Relaxed surfaces of ZnTiO3 (R-3)

Miller indices refer to the conventional cell with roughly a = 5.1 Å, c = 14.1 Å. A slab's termination, or an adsorbate's site, needn't be the most stable one. Unless it was free, the lattice is the bulk crystal's, which may come from another functional.

A (0001) slab with H added as an adsorbate (HO36Ti12Zn12, net moment 1 μB), relaxed in r2SCAN with the first 30 atoms held:
61
Lattice="0 8.7833 0 -7.6066 4.3917 0 0 0 23.1943" pbc="T T F"
Zn 0 0 6.703
Zn -2.536 4.392 6.703
Zn -5.071 8.783 6.703
O -1.65 2.764 6.937
O -4.388 4.438 6.937
O -6.64 5.972 6.937
O -1.569 5.972 6.937
O -4.185 7.156 6.937
O -6.923 8.83 6.937
O -1.852 8.83 6.937
O -4.104 10.364 6.937
O -6.721 11.548 6.937
Ti -5.071 2.928 7.755
Ti 0 2.928 7.755
Ti -2.536 7.319 7.755
Ti -2.536 1.464 8.249
Ti -5.071 5.856 8.249
Ti 0 5.856 8.249
O -0.859 1.599 9.115
O -3.491 2.848 9.115
O -5.792 4.336 9.115
O -0.721 4.336 9.115
O -3.394 5.991 9.115
O -6.027 7.24 9.115
O -0.956 7.24 9.115
O -3.257 8.727 9.115
O -5.93 10.383 9.115
Zn 0 0 10.02
Zn -2.536 4.392 10.02
Zn -5.071 8.783 10.02
Zn -5.078 11.711 10.64
Zn -0.036 2.942 10.687
Zn -2.513 7.355 10.69
O -4.11 4.478 11.537
O -4.225 10.127 11.508
O -1.806 3.049 11.632
O -6.737 5.767 11.594
O -1.664 5.766 11.614
O -4.349 7.4 11.595
O -1.558 8.883 11.611
O -6.869 11.79 11.576
O -6.683 8.828 11.669
Ti -5.022 5.826 12.376
Ti -7.577 10.286 12.472
Ti -2.581 10.221 12.571
Ti -0.001 0.055 12.935
Ti -2.495 4.388 12.923
Ti -4.965 8.933 12.862
O -3.53 5.757 13.741
O -0.924 1.379 13.809
O -3.231 2.91 13.789
O -5.929 4.623 13.751
O -0.909 4.637 13.832
O -0.608 7.311 13.791
O -3.356 8.885 13.84
O -6.005 10.171 13.777
Zn -0.046 3.004 13.938
O -5.743 7.299 13.916
Zn -5.087 2.988 14.031
Zn -2.454 7.267 14.009
H -5.301 6.927 14.687
